Relaxed structures from a DFT study of these cases:
- the reaction Li* + F* + H(Me2amd)(g) → Li(Me2amd)* + HF(g) (Me2amd = N,N'-dimethylacetamidinate) at a top Li atom (originally bonded to 5 F) on LiF(100)
- the reaction Li(Me2amd)* → Li vacancy + Li(Me2amd)(g) (Me2amd = N,N'-dimethylacetamidinate) at a top Li atom (originally bonded to 5 F) on LiF(100)
- the reaction Li* + F* → Li vacancy + LiF(g) at a top Li atom (originally bonded to 5 F) on LiF(100)
- the reaction Li* + F* + H(Me2amd)(g) → Li vacancy + Li(Me2amd)(g) + HF(g) (Me2amd = N,N'-dimethylacetamidinate) at a top Li atom (originally bonded to 5 F) on LiF(100)
- the etch reaction LiF(s) + H(Me2amd)(g) → Li(Me2amd)(g) + HF(g) (Me2amd = N,N'-dimethylacetamidinate) of bulk LiF (Fm-3m)
- a top Li atom (originally bonded to 5 F) carrying 1 Me2amd (the surface has 1 F fewer; Me2amd = N,N'-dimethylacetamidinate) on LiF(100)

They can include metastable forms and reference structures, such as a clean host or a free molecule. Learned potentials proposed many of the starting structures, and made any amorphous part.

A slab (C4F74H9Li75N2), relaxed in r2SCAN+rVV10 with the first 60 atoms held:
164
Lattice="11.5842 0 0 -5.4514 10.2214 0 0 0 27.5" pbc="T T F"
F 0 0 6
F 2.726 0.682 6
F 5.452 1.363 6
F 8.177 2.044 6
F -0.681 2.726 6
F 2.045 3.407 6
F 4.77 4.088 6
F 7.496 4.77 6
F -1.363 5.451 6
F 1.363 6.133 6
F 4.089 6.814 6
F 6.814 7.496 6
F -2.044 8.177 6
F 0.682 8.859 6
F 3.407 9.54 6
Li 7.155 0.34 6.057
Li 9.881 1.022 6.057
Li 1.022 1.703 6.057
Li 3.748 2.385 6.057
Li 6.473 3.066 6.057
Li 9.199 3.748 6.058
Li 0.341 4.429 6.057
Li 3.066 5.111 6.057
Li 5.792 5.792 6.057
Li -3.066 6.473 6.057
Li -0.341 7.155 6.058
Li 2.385 7.836 6.057
Li 5.111 8.518 6.057
Li -3.748 9.199 6.057
Li -1.022 9.881 6.058
Li 0 0 7.998
F 7.155 0.341 8.009
Li 2.725 0.681 7.998
F 9.881 1.022 8.008
Li 5.451 1.363 7.999
F 1.023 1.704 8.008
Li 8.177 2.044 7.998
F 3.748 2.385 8.009
Li -0.682 2.725 7.998
F 6.474 3.067 8.008
Li 2.044 3.407 7.998
F 9.2 3.748 8.008
Li 4.77 4.088 7.998
F 0.341 4.429 8.008
Li 7.495 4.77 7.998
F 3.067 5.111 8.009
Li -1.363 5.451 7.998
F 5.793 5.792 8.008
Li 1.363 6.133 7.998
F -3.066 6.474 8.008
Li 4.088 6.814 7.998
F -0.34 7.155 8.008
Li 6.814 7.495 7.998
F 2.385 7.837 8.009
Li -2.045 8.177 7.998
F 5.111 8.518 8.008
Li 0.681 8.858 7.998
F -3.747 9.199 8.008
Li 3.407 9.54 7.998
F -1.022 9.881 8.008
F 0.008 0.004 9.975
Li 7.148 0.331 9.986
F 2.736 0.694 9.989
Li 9.885 1.021 9.985
F 5.456 1.371 9.999
Li 1.028 1.713 9.996
F 8.176 2.054 9.992
Li 3.756 2.396 10.006
F -0.685 2.738 9.999
Li 6.462 3.056 9.989
F 2.049 3.414 10.004
Li 9.214 3.746 9.988
F 4.781 4.092 10.005
Li 0.336 4.435 10.009
F 7.497 4.77 9.967
Li 3.073 5.105 10.01
F -1.375 5.449 10.007
Li 5.776 5.793 9.989
F 1.358 6.126 10.003
Li -3.056 6.484 9.988
F 4.092 6.802 9.998
Li -0.348 7.145 10.005
F 6.817 7.486 9.992
Li 2.381 7.825 9.996
F -2.048 8.169 10.001
Li 5.106 8.518 9.984
F 0.671 8.845 9.989
Li -3.742 9.209 9.988
F 3.4 9.536 9.975
Li -1.021 9.882 10.003
Li 7.491 4.769 11.829
F 7.137 0.31 11.938
F 9.906 1.014 11.931
F 5.086 8.524 11.931
F -3.73 9.23 11.94
Li 0.01 0.008 11.955
Li 2.742 0.696 11.983
Li 5.473 1.381 12.012
F 1.032 1.721 11.975
Li 8.174 2.048 11.965
F 3.772 2.396 12.001
Li -0.694 2.734 12.002
F 6.503 3.101 12.026
Li 2.056 3.414 12.003
F 9.158 3.77 12.034
F 0.326 4.43 12.004
F 3.08 5.11 12.005
F 5.832 5.769 12.028
Li 1.354 6.126 12.006
F -3.097 6.439 12.034
Li 4.107 6.799 12.01
F -0.365 7.144 12
Li 6.811 7.49 11.966
F 2.376 7.818 11.976
Li -2.062 8.17 12.006
Li 0.666 8.843 11.982
Li 3.398 9.531 11.952
F -1.021 9.882 11.985
Li 4.823 4.098 12.071
Li -1.411 5.443 12.062
F 8.216 1.905 13.814
F 6.783 7.637 13.816
Li 7.17 0.286 13.867
Li 9.889 0.98 13.871
Li 1.031 1.715 13.928
Li -0.358 7.148 13.95
Li 2.379 7.826 13.932
Li 5.1 8.555 13.86
Li -3.766 9.257 13.88
Li -1.021 9.883 13.941
F -0.008 0.031 13.958
F 2.726 0.699 13.985
F 5.464 1.331 14.025
Li 3.764 2.393 13.951
F -0.667 2.712 14.016
F 2.06 3.416 14.005
F 4.833 4.098 14.048
Li 0.33 4.431 13.953
Li 3.077 5.106 13.955
F -1.436 5.439 14.047
F 1.343 6.124 14.005
F 4.078 6.828 14.022
F -2.053 8.211 14.022
F 0.681 8.842 13.984
F 3.412 9.509 13.957
Li 9.243 3.61 14.14
Li -3.105 6.626 14.148
Li 6.504 2.933 14.221
Li 5.75 5.91 14.214
N 7.792 3.659 15.77
N 7.219 5.882 15.769
H 8.012 1.595 16.005
H 6.394 7.786 16.01
C 7.678 4.815 16.418
C 8.174 2.504 16.581
C 6.989 7.075 16.581
H 9.236 2.499 16.873
H -3.671 7.603 16.865
H 7.588 2.41 17.502
H 6.44 6.868 17.507
C 8.077 4.918 17.876
H 8.861 4.208 18.127
H 8.425 5.918 18.125
H 7.223 4.701 18.525

A slab (C4F74H9Li75N2), relaxed in r2SCAN+rVV10 with the first 60 atoms held:
164
Lattice="11.5842 0 0 -5.4514 10.2214 0 0 0 27.5" pbc="T T F"
F 0 0 6
F 2.726 0.682 6
F 5.452 1.363 6
F 8.177 2.044 6
F -0.681 2.726 6
F 2.045 3.407 6
F 4.77 4.088 6
F 7.496 4.77 6
F -1.363 5.451 6
F 1.363 6.133 6
F 4.089 6.814 6
F 6.814 7.496 6
F -2.044 8.177 6
F 0.682 8.859 6
F 3.407 9.54 6
Li 7.155 0.34 6.057
Li 9.881 1.022 6.057
Li 1.022 1.703 6.057
Li 3.748 2.385 6.057
Li 6.473 3.066 6.057
Li 9.199 3.748 6.058
Li 0.341 4.429 6.057
Li 3.066 5.111 6.057
Li 5.792 5.792 6.057
Li -3.066 6.473 6.057
Li -0.341 7.155 6.058
Li 2.385 7.836 6.057
Li 5.111 8.518 6.057
Li -3.748 9.199 6.057
Li -1.022 9.881 6.058
Li 0 0 7.998
F 7.155 0.341 8.009
Li 2.725 0.681 7.998
F 9.881 1.022 8.008
Li 5.451 1.363 7.999
F 1.023 1.704 8.008
Li 8.177 2.044 7.998
F 3.748 2.385 8.009
Li -0.682 2.725 7.998
F 6.474 3.067 8.008
Li 2.044 3.407 7.998
F 9.2 3.748 8.008
Li 4.77 4.088 7.998
F 0.341 4.429 8.008
Li 7.495 4.77 7.998
F 3.067 5.111 8.009
Li -1.363 5.451 7.998
F 5.793 5.792 8.008
Li 1.363 6.133 7.998
F -3.066 6.474 8.008
Li 4.088 6.814 7.998
F -0.34 7.155 8.008
Li 6.814 7.495 7.998
F 2.385 7.837 8.009
Li -2.045 8.177 7.998
F 5.111 8.518 8.008
Li 0.681 8.858 7.998
F -3.747 9.199 8.008
Li 3.407 9.54 7.998
F -1.022 9.881 8.008
Li 7.163 0.35 9.997
F 2.72 0.674 10.001
Li 9.889 1.02 10.01
F 5.458 1.378 9.989
Li 1.016 1.691 10.006
F 8.181 2.052 10.004
Li 3.747 2.384 10.002
F -0.686 2.719 10.004
Li 6.479 3.078 10.006
F 2.038 3.392 9.99
Li 9.191 3.75 10.01
F 4.775 4.096 10.001
Li 0.334 4.42 9.997
F 7.492 4.782 10.005
Li 3.062 5.101 9.989
F -1.375 5.449 9.998
Li 5.788 5.778 9.989
F 1.364 6.124 9.976
Li -3.058 6.462 9.988
F 4.098 6.816 9.992
Li -0.338 7.152 9.985
F 6.815 7.496 9.966
Li 2.383 7.839 9.985
F -2.053 8.175 9.992
Li 5.103 8.531 9.988
F 0.682 8.867 9.976
Li -3.745 9.213 9.987
F 3.42 9.542 9.999
Li -1.017 9.891 9.988
F 6.136 10.21 10.006
Li 6.813 7.501 11.827
F 3.048 5.08 11.942
F -0.321 7.136 11.932
F 2.368 7.855 11.932
F -1.004 9.91 11.937
F 7.168 0.357 11.978
Li 2.719 0.654 12.01
F 9.887 1.012 12.005
Li 5.459 1.383 11.985
F 1.024 1.679 12.001
Li 8.179 2.056 12.005
F 3.747 2.384 11.986
Li -0.683 2.713 12.005
F 6.472 3.093 12.002
Li 2.038 3.386 11.982
F 9.191 3.761 12.005
Li 4.77 4.107 12.007
F 0.33 4.413 11.976
Li -1.379 5.46 12.003
F 5.809 5.834 12.03
Li 1.361 6.12 11.957
F -3.105 6.499 12.028
Li 4.094 6.822 11.968
Li -2.05 8.177 11.965
F 5.15 8.492 12.028
Li 0.685 8.87 11.953
F -3.766 9.157 12.029
Li 3.431 9.53 12.007
Li 7.482 4.82 12.065
Li 6.147 10.172 12.068
F 3.951 6.777 13.817
F -1.904 8.204 13.814
Li 7.163 0.352 13.93
Li 3.746 2.381 13.938
Li 6.471 3.084 13.949
Li 0.335 4.417 13.928
Li 3.007 5.098 13.878
Li -0.299 7.167 13.87
Li 2.348 7.83 13.861
Li -0.964 9.892 13.867
F 2.76 0.686 14.025
Li 9.89 1.014 13.955
F 5.466 1.37 13.981
Li 1.022 1.689 13.95
F 8.176 2.067 14.006
F -0.682 2.709 14.005
F 2.029 3.398 13.987
Li 9.193 3.757 13.955
F 4.737 4.079 14.022
F 7.473 4.845 14.048
F -1.344 5.447 14.021
F 1.332 6.124 13.96
F 0.712 8.869 13.957
F 3.39 9.543 14.024
F 6.152 10.165 14.047
Li 5.641 5.752 14.156
Li -2.923 6.508 14.159
Li 4.985 8.498 14.222
Li -3.619 9.245 14.211
N 5.704 7.206 15.78
N -3.659 7.788 15.775
H 3.642 6.959 16.003
H -1.76 8.626 15.993
C 6.855 7.348 16.432
C 4.547 6.841 16.596
C -2.47 8.049 16.582
H 4.559 5.795 16.94
H -1.94 7.137 16.898
H 4.432 7.469 17.488
H -2.68 8.63 17.488
C 6.946 7.007 17.906
H 6.249 6.217 18.175
H 7.948 6.693 18.185
H 6.698 7.881 18.516

A slab (C4F74H9Li75N2), relaxed in r2SCAN+rVV10 with the first 60 atoms held:
164
Lattice="11.5842 0 0 -5.4514 10.2214 0 0 0 27.5" pbc="T T F"
F 0 0 6
F 2.726 0.682 6
F 5.452 1.363 6
F 8.177 2.044 6
F -0.681 2.726 6
F 2.045 3.407 6
F 4.77 4.088 6
F 7.496 4.77 6
F -1.363 5.451 6
F 1.363 6.133 6
F 4.089 6.814 6
F 6.814 7.496 6
F -2.044 8.177 6
F 0.682 8.859 6
F 3.407 9.54 6
Li 7.155 0.34 6.057
Li 9.881 1.022 6.057
Li 1.022 1.703 6.057
Li 3.748 2.385 6.057
Li 6.473 3.066 6.057
Li 9.199 3.748 6.058
Li 0.341 4.429 6.057
Li 3.066 5.111 6.057
Li 5.792 5.792 6.057
Li -3.066 6.473 6.057
Li -0.341 7.155 6.058
Li 2.385 7.836 6.057
Li 5.111 8.518 6.057
Li -3.748 9.199 6.057
Li -1.022 9.881 6.058
Li 0 0 7.998
F 7.155 0.341 8.009
Li 2.725 0.681 7.998
F 9.881 1.022 8.008
Li 5.451 1.363 7.999
F 1.023 1.704 8.008
Li 8.177 2.044 7.998
F 3.748 2.385 8.009
Li -0.682 2.725 7.998
F 6.474 3.067 8.008
Li 2.044 3.407 7.998
F 9.2 3.748 8.008
Li 4.77 4.088 7.998
F 0.341 4.429 8.008
Li 7.495 4.77 7.998
F 3.067 5.111 8.009
Li -1.363 5.451 7.998
F 5.793 5.792 8.008
Li 1.363 6.133 7.998
F -3.066 6.474 8.008
Li 4.088 6.814 7.998
F -0.34 7.155 8.008
Li 6.814 7.495 7.998
F 2.385 7.837 8.009
Li -2.045 8.177 7.998
F 5.111 8.518 8.008
Li 0.681 8.858 7.998
F -3.747 9.199 8.008
Li 3.407 9.54 7.998
F -1.022 9.881 8.008
Li 7.152 0.329 9.997
F 2.722 0.673 10.001
Li 9.876 1.022 9.984
F 5.441 1.35 9.99
Li 1.028 1.713 9.988
F 8.17 2.04 9.975
Li 3.748 2.386 10.002
F -0.673 2.73 9.976
Li 6.467 3.058 9.987
F 2.055 3.419 9.99
Li 9.204 3.747 9.985
F 4.774 4.097 10
Li 0.346 4.439 9.996
F 7.494 4.78 9.993
Li 3.074 5.122 10.006
F -1.367 5.463 9.999
Li 5.781 5.782 9.989
F 1.367 6.14 10.004
Li -3.053 6.472 9.989
F 4.1 6.816 10.005
Li -0.345 7.161 10.008
F 6.816 7.495 9.968
Li 2.391 7.831 10.009
F -2.057 8.175 10.007
Li 5.095 8.519 9.991
F 0.677 8.852 10.004
Li -3.738 9.209 9.989
F 3.411 9.528 9.998
Li -1.029 9.87 10.005
F 6.137 10.212 9.991
Li 6.808 7.495 11.829
F 9.856 1.029 11.93
F 1.04 1.733 11.941
F 6.457 3.038 11.939
F 9.226 3.739 11.932
F 7.147 0.322 11.976
Li 2.711 0.676 12.004
Li 5.438 1.348 11.983
Li 8.169 2.035 11.952
F 3.749 2.386 11.985
Li -0.671 2.734 11.955
Li 2.059 3.423 11.984
Li 4.787 4.103 12.01
F 0.349 4.447 11.976
Li 7.496 4.773 11.969
F 3.089 5.122 12.001
Li -1.377 5.46 12.004
F 5.821 5.828 12.032
Li 1.373 6.14 12.004
F -3.108 6.495 12.032
F -0.356 7.156 12.004
F 2.398 7.836 12.004
F 5.151 8.496 12.021
Li 0.674 8.852 12.004
F -3.777 9.164 12.036
Li 3.429 9.523 12.009
F -1.046 9.87 12.001
Li 6.126 10.215 11.965
Li 4.137 6.829 12.068
Li -2.09 8.165 12.062
F -0.04 0.139 13.816
F 7.547 4.631 13.822
Li 7.151 0.329 13.931
Li 9.868 1.06 13.86
Li 1.004 1.759 13.881
Li 3.75 2.387 13.941
Li 6.496 3.012 13.866
Li 9.21 3.703 13.873
Li 0.346 4.441 13.93
Li -1.034 9.876 13.949
F 2.72 0.715 14.018
F 5.454 1.347 13.984
F 8.183 2.011 13.955
F -0.688 2.756 13.961
F 2.043 3.424 13.986
F 4.78 4.057 14.021
Li 3.077 5.118 13.952
F -1.35 5.438 14.021
F 1.377 6.142 14.005
F 4.144 6.829 14.047
Li -0.351 7.158 13.951
Li 2.399 7.833 13.955
F -2.119 8.161 14.047
F 0.662 8.85 14.005
F 3.398 9.554 14.027
Li -3.768 9.346 14.128
Li 5.795 5.67 14.186
Li -3.035 6.323 14.153
Li 5.082 8.653 14.242
N 7.021 6.376 15.753
N 6.597 8.631 15.772
H -0.187 0.376 16.022
H 6.931 4.303 16.004
C 6.989 7.531 16.411
C 7.263 5.181 16.556
C -5.094 9.841 16.584
H 1.331 0.064 16.846
H 8.325 5.011 16.794
H 6.716 5.182 17.505
H 5.948 9.685 17.524
C 7.409 7.601 17.866
H -3.483 6.804 18.123
H -3.703 8.555 18.092
H 6.541 7.508 18.525

A slab (C4F74H9Li75N2), relaxed in r2SCAN+rVV10 with the first 60 atoms held:
164
Lattice="11.5842 0 0 -5.4514 10.2214 0 0 0 27.5" pbc="T T F"
F 0 0 6
F 2.726 0.682 6
F 5.452 1.363 6
F 8.177 2.044 6
F -0.681 2.726 6
F 2.045 3.407 6
F 4.77 4.088 6
F 7.496 4.77 6
F -1.363 5.451 6
F 1.363 6.133 6
F 4.089 6.814 6
F 6.814 7.496 6
F -2.044 8.177 6
F 0.682 8.859 6
F 3.407 9.54 6
Li 7.155 0.34 6.057
Li 9.881 1.022 6.057
Li 1.022 1.703 6.057
Li 3.748 2.385 6.057
Li 6.473 3.066 6.057
Li 9.199 3.748 6.058
Li 0.341 4.429 6.057
Li 3.066 5.111 6.057
Li 5.792 5.792 6.057
Li -3.066 6.473 6.057
Li -0.341 7.155 6.058
Li 2.385 7.836 6.057
Li 5.111 8.518 6.057
Li -3.748 9.199 6.057
Li -1.022 9.881 6.058
Li 0 0 7.998
F 7.155 0.341 8.009
Li 2.725 0.681 7.998
F 9.881 1.022 8.008
Li 5.451 1.363 7.999
F 1.023 1.704 8.008
Li 8.177 2.044 7.998
F 3.748 2.385 8.009
Li -0.682 2.725 7.998
F 6.474 3.067 8.008
Li 2.044 3.407 7.998
F 9.2 3.748 8.008
Li 4.77 4.088 7.998
F 0.341 4.429 8.008
Li 7.495 4.77 7.998
F 3.067 5.111 8.009
Li -1.363 5.451 7.998
F 5.793 5.792 8.008
Li 1.363 6.133 7.998
F -3.066 6.474 8.008
Li 4.088 6.814 7.998
F -0.34 7.155 8.008
Li 6.814 7.495 7.998
F 2.385 7.837 8.009
Li -2.045 8.177 7.998
F 5.111 8.518 8.008
Li 0.681 8.858 7.998
F -3.747 9.199 8.008
Li 3.407 9.54 7.998
F -1.022 9.881 8.008
F -0.004 0.012 9.999
Li 7.144 0.33 9.991
F 2.73 0.689 10.004
Li 9.894 1.021 9.988
F 5.463 1.366 10.004
Li 1.017 1.71 10.009
F 8.178 2.045 9.968
Li 3.754 2.379 10.01
F -0.694 2.723 10.007
Li 6.458 3.067 9.99
F 2.04 3.4 10.004
Li 9.209 3.758 9.99
F 4.774 4.077 9.998
Li 0.333 4.42 10.005
F 7.498 4.76 9.992
Li 3.063 5.1 9.997
F -1.366 5.444 10.001
Li 5.789 5.792 9.985
F 1.353 6.12 9.99
Li -3.06 6.483 9.989
F 4.082 6.81 9.976
Li -0.34 7.157 10.003
F 6.822 7.5 9.976
Li 2.378 7.827 9.988
F -2.033 8.19 9.989
Li 5.114 8.517 9.985
F 0.685 8.866 9.999
Li -3.742 9.209 9.995
F 3.406 9.549 9.991
Li -1.013 9.891 10.005
Li 8.171 2.042 11.83
F 5.77 5.798 11.932
F -3.047 6.506 11.94
F 2.367 7.805 11.938
F 5.134 8.511 11.932
Li 11.574 0.009 12
F 7.184 0.375 12.016
Li 2.737 0.688 12.004
F 9.84 1.045 12.036
F 1.007 1.706 12.004
F 3.762 2.383 12.005
F 6.513 3.043 12.033
Li 2.036 3.401 12.004
F 9.169 3.713 12.03
Li 4.786 4.074 12.008
F 0.316 4.419 12
Li 7.496 4.767 11.969
F 3.059 5.092 11.976
Li -1.381 5.444 12.009
Li 1.348 6.117 11.982
Li 4.081 6.805 11.954
F -0.339 7.156 11.987
Li 6.825 7.506 11.955
Li -2.027 8.193 11.983
Li 0.703 8.876 12.014
F -3.738 9.218 11.974
Li 3.4 9.543 11.966
F -0.999 9.89 12.001
Li 5.503 1.367 12.068
Li -0.73 2.72 12.063
F 7.474 4.918 13.822
F 3.437 9.398 13.816
Li 0.324 4.423 13.949
Li 3.062 5.098 13.931
Li 5.788 5.831 13.859
Li -3.084 6.536 13.882
Li -0.339 7.157 13.944
Li 2.4 7.777 13.868
Li 5.118 8.478 13.872
Li -3.741 9.212 13.929
F 2.74 0.69 14.004
F 5.512 1.365 14.047
Li 1.014 1.707 13.952
Li 3.757 2.379 13.956
F -0.757 2.717 14.047
F 2.025 3.398 14.005
F 4.759 4.1 14.016
F -1.37 5.486 14.026
F 1.364 6.115 13.983
F 4.096 6.781 13.957
F 6.807 7.531 13.955
F -2.043 8.196 13.986
F 0.695 8.825 14.031
Li -1.003 9.889 13.952
F -5.438 10.21 14.013
Li 9.933 0.895 14.126
Li 6.415 3.163 14.185
Li 9.147 3.906 14.165
Li 7.201 0.199 14.251
N 8.528 0.944 15.773
N 7.828 3.129 15.754
H 6.767 4.915 16.008
H 3.439 9.124 16.023
C 8.346 2.096 16.412
C 7.468 4.292 16.563
C 3.555 10.049 16.586
H 8.322 4.941 16.815
H 4.622 10.122 16.852
H 6.976 4.025 17.503
H 2.999 9.927 17.522
C 8.74 2.233 17.87
H 9.602 1.612 18.103
H 8.975 3.262 18.128
H 7.924 1.909 18.523

A molecule (C4H9LiN2), relaxed in r2SCAN+rVV10:
16
C4H9LiN2
Li -2.077 -0.388 1.301
N -0.716 -1.279 0.36
C -0.028 -2.433 -0.157
C -0.237 -0.053 0.143
C 1.023 0.211 -0.644
N -0.935 0.958 0.666
C -0.473 2.307 0.471
H -0.577 -3.33 0.13
H 0.993 -2.549 0.236
H 0.047 -2.446 -1.254
H 1.758 0.718 -0.014
H 0.812 0.884 -1.477
H 1.471 -0.697 -1.035
H 0.528 2.493 0.889
H -0.432 2.609 -0.586
H -1.156 2.995 0.97
